Relaxed structures: In0.8125Ga0.1875As0.6875P0.3125/In0.3125Al0.6875As0.9375P0.0625 on In0.3125Al0.6875As0.9375P0.0625(001)

Each layer is strained to the substrate's lattice, and an alloy is one quasirandom cell.

Bulk In0.8125Ga0.1875As0.6875P0.3125, strained in its (001) plane (11 As, 3 Ga, 13 In and 5 P atoms), relaxed in r2SCAN+rVV10:
32
Lattice="8.1798 0 0 0 8.1798 0 0 0 12.2078" pbc="T T T"
In 0.013 4.123 0.717
In 4.127 8.107 0.722
In 8.135 8.143 0.681
Ga 4.083 4.175 0.751
P 2.141 4.124 2.127
As 2.029 8.176 2.223
As 6.052 4.189 2.252
As 6.144 8.084 2.344
In 2.069 2.122 3.718
In 2.056 6.083 3.732
In 6.12 2.063 3.785
Ga 6.123 6.121 3.776
As 4.173 6.142 5.246
As 8.096 6.127 5.219
As 0.016 2.044 5.341
As 4.08 2.037 5.371
In 4.129 4.131 6.884
In 8.14 4.132 6.87
In 0.005 8.128 6.914
In 4.076 8.136 6.928
As 2.039 4.106 8.403
P 2.045 8.153 8.437
As 6.14 4.196 8.521
As 6.124 8.063 8.551
In 2.031 2.018 9.947
In 6.153 2.062 9.992
In 2.061 6.149 9.987
Ga 6.118 6.103 10.043
P 4.173 6.036 11.45
P 8.091 6.126 11.361
P 0.007 2.048 11.469
As 4.088 2.149 11.563

A superlattice of the two layers (15 Al, 40 As, 5 Ga, 28 In and 8 P atoms), relaxed in r2SCAN:
96
Lattice="8.1798 0 0 0 8.1798 0 0 0 35.6399" pbc="T T T"
In 8.133 0.008 0.747
In 4.135 8.144 0.656
In 0.004 4.087 0.822
Ga 4.1 4.137 0.759
As 2.07 0.018 2.216
P 2.168 4.095 2.152
As 6.029 4.168 2.305
As 6.106 8.099 2.353
In 2.073 6.089 3.716
In 6.106 2.05 3.83
In 2.091 2.112 3.752
Ga 6.109 6.13 3.783
As 8.103 6.132 5.202
As 4.168 6.145 5.259
As 0.022 2.042 5.351
As 4.08 2.036 5.417
In 4.129 4.141 6.902
In 8.143 4.14 6.867
In 0.008 8.124 6.912
In 4.074 8.128 6.946
As 2.037 4.108 8.411
P 2.04 8.154 8.438
As 6.145 4.202 8.527
As 6.129 8.065 8.549
In 2.035 2.014 9.949
In 6.152 2.061 9.99
Ga 6.119 6.113 10.041
In 2.066 6.157 9.984
P 8.095 6.135 11.343
P 4.174 6.057 11.447
P 0.009 2.041 11.461
As 4.09 2.136 11.571
In 0.021 4.13 12.887
Ga 4.078 4.185 12.931
In 8.138 8.138 12.879
In 4.13 8.104 12.97
P 2.136 4.142 14.301
As 6.059 4.202 14.399
As 2.007 8.162 14.452
As 6.174 8.067 14.57
In 2.039 2.147 15.886
In 6.148 2.097 15.931
In 2.026 6.06 15.956
Ga 6.148 6.078 15.978
As 4.182 6.115 17.412
As 4.088 2.058 17.462
As 0.002 2.18 17.541
As 8.082 5.998 17.494
In 4.134 4.094 19.037
Al 8.131 4.097 19.044
In 4.129 8.168 18.998
In 8.14 8.167 18.971
As 2.041 0.062 20.52
As 1.95 4.029 20.456
As 6.224 4.104 20.607
As 6.137 8.166 20.655
Al 2.033 2.06 21.901
Al 6.145 2.054 21.975
In 2.065 6.118 22.011
Al 6.104 6.127 22.031
As 0.029 2.044 23.331
As 4.06 2.056 23.316
P 4.18 6.129 23.449
As 8.083 6.136 23.471
Al 4.084 4.103 24.721
Al 4.084 8.17 24.723
Al 0.009 0.035 24.756
Al 0.008 4.056 24.755
As 6.139 0.104 26.083
As 6.13 3.984 26.069
As 2.049 4.097 26.14
As 2.039 8.173 26.153
Al 2.028 2.053 27.537
Al 6.147 2.053 27.542
Al 2.021 6.126 27.557
In 6.161 6.126 27.555
As 4.096 2.039 28.85
As 8.167 2.124 28.958
As 3.988 6.144 28.974
As 0.102 6.053 29.083
In 4.094 0.045 30.51
In 4.088 4.049 30.487
Al 8.178 4.054 30.493
In 8.17 0.033 30.561
As 1.948 3.96 31.958
As 6.223 4.091 31.995
As 2.071 0.115 32.115
As 6.1 8.168 32.169
Al 6.129 2.096 33.443
Al 2.051 2.092 33.512
In 2.089 6.08 33.469
Al 6.085 6.071 33.477
As 8.156 2.072 34.816
As 4.117 2.184 34.873
P 4.188 5.997 34.913
As 8.078 6.112 34.86
